Relaxed surfaces of RuP (Pnma)

Miller indices refer to the conventional cell with roughly a = 5.5 Å, b = 3.2 Å, c = 6.1 Å. A slab's termination, or an adsorbate's site, needn't be the most stable one. Unless it was free, the lattice is the bulk crystal's, which may come from another functional.

A (011) slab with OH added as an adsorbate (HOP12Ru12), relaxed in RPBE with the first 14 atoms held:
26
Lattice="5.5762 0 0 0 6.9811 0 0 0 21.8798" pbc="T T F"
P 1.723 0.668 6.07
P 1.066 4.159 6.07
Ru 5.556 2.1 6.966
Ru 2.809 5.591 6.966
Ru 2.697 2.67 7.158
Ru 0.092 6.16 7.158
P 3.831 0.649 7.624
P 4.534 4.14 7.624
P 1.084 2.77 8.857
P 1.705 6.26 8.857
Ru 5.551 0.784 9.651
Ru 2.763 1.25 9.728
Ru 2.814 4.274 9.651
Ru 0.026 4.741 9.728
P 4.498 2.758 10.529
P 3.876 6.252 10.531
P 1.713 4.84 11.728
P 1.082 1.352 11.751
Ru 2.877 2.855 12.244
Ru 5.499 6.319 12.232
Ru 0.011 3.367 12.452
Ru 2.781 6.876 12.458
P 4.528 1.311 13.295
P 3.831 4.819 13.266
O 4.674 1.341 14.954
H 4.692 0.427 15.294

A (011) slab with CO2H added as an adsorbate (CHO2P12Ru12), relaxed in RPBE with the first 14 atoms held:
28
Lattice="5.5762 0 0 0 6.9811 0 0 0 21.8798" pbc="T T F"
P 1.723 0.668 6.07
P 1.066 4.159 6.07
Ru 5.556 2.1 6.966
Ru 2.809 5.591 6.966
Ru 2.697 2.67 7.158
Ru 0.092 6.16 7.158
P 3.831 0.649 7.624
P 4.534 4.14 7.624
P 1.084 2.77 8.857
P 1.705 6.26 8.857
Ru 5.551 0.784 9.651
Ru 2.763 1.25 9.728
Ru 2.814 4.274 9.651
Ru 0.026 4.741 9.728
P 4.494 2.762 10.531
P 3.873 6.249 10.53
P 1.071 1.356 11.729
P 1.72 4.846 11.758
Ru 2.876 2.827 12.229
Ru 5.493 6.348 12.24
Ru 2.775 6.875 12.442
Ru 0.024 3.377 12.454
P 4.526 1.335 13.273
P 3.852 4.813 13.301
C 3.477 4.821 15.19
H 5.385 4.825 15.525
O 2.337 4.832 15.602
O 4.539 4.824 16.021

A (011) slab with CO2H added as an adsorbate (CHO2P12Ru12), relaxed in RPBE with the first 14 atoms held:
28
Lattice="5.5762 0 0 0 6.9811 0 0 0 21.8798" pbc="T T F"
P 1.723 0.668 6.07
P 1.066 4.159 6.07
Ru 5.556 2.1 6.966
Ru 2.809 5.591 6.966
Ru 2.697 2.67 7.158
Ru 0.092 6.16 7.158
P 3.831 0.649 7.624
P 4.534 4.14 7.624
P 1.084 2.77 8.857
P 1.705 6.26 8.857
Ru 5.551 0.784 9.651
Ru 2.763 1.25 9.728
Ru 2.814 4.274 9.651
Ru 0.026 4.741 9.728
P 3.877 6.241 10.484
P 4.494 2.761 10.554
P 1.028 1.406 11.728
P 1.755 4.88 11.711
Ru 5.518 6.363 12.156
Ru 2.783 6.936 12.349
Ru 2.79 2.868 12.398
Ru 0.021 3.468 12.467
P 4.514 1.261 13.319
P 3.887 4.987 13.31
C 2.076 2.953 14.364
O 0.883 3.315 14.529
H 3.644 2.358 15.254
O 2.744 2.676 15.493

A (011) slab with CO2H added as an adsorbate (CHO2P12Ru12), relaxed in RPBE with the first 14 atoms held:
28
Lattice="5.5762 0 0 0 6.9811 0 0 0 21.8798" pbc="T T F"
P 1.723 0.668 6.07
P 1.066 4.159 6.07
Ru 5.556 2.1 6.966
Ru 2.809 5.591 6.966
Ru 2.697 2.67 7.158
Ru 0.092 6.16 7.158
P 3.831 0.649 7.624
P 4.534 4.14 7.624
P 1.084 2.77 8.857
P 1.705 6.26 8.857
Ru 5.551 0.784 9.651
Ru 2.763 1.25 9.728
Ru 2.814 4.274 9.651
Ru 0.026 4.741 9.728
P 4.491 2.759 10.519
P 3.856 6.259 10.506
P 1.033 1.384 11.728
P 1.663 4.874 11.692
Ru 2.849 2.895 12.19
Ru 5.411 6.337 12.223
Ru 0 3.387 12.467
Ru 2.684 6.942 12.561
P 3.855 4.783 13.194
P 4.56 1.348 13.343
C 2.524 6.337 14.473
O 3.201 5.259 14.823
H 1.328 0.624 15.168
O 1.868 6.859 15.503
